Relaxed crystal structures

Ca2Mg3Cd (P63/mmc), relaxed in r2SCAN:
{"group": "P6_3/mmc", "cell": {"a": 6.16, "c": 9.831}, "sites": [["Ca", "4f", "1/3", "2/3", 0.0596], ["Cd", "2a", 0, 0, 0], ["Mg", "6h", 0.8339, 0.6678, 0.25]]}
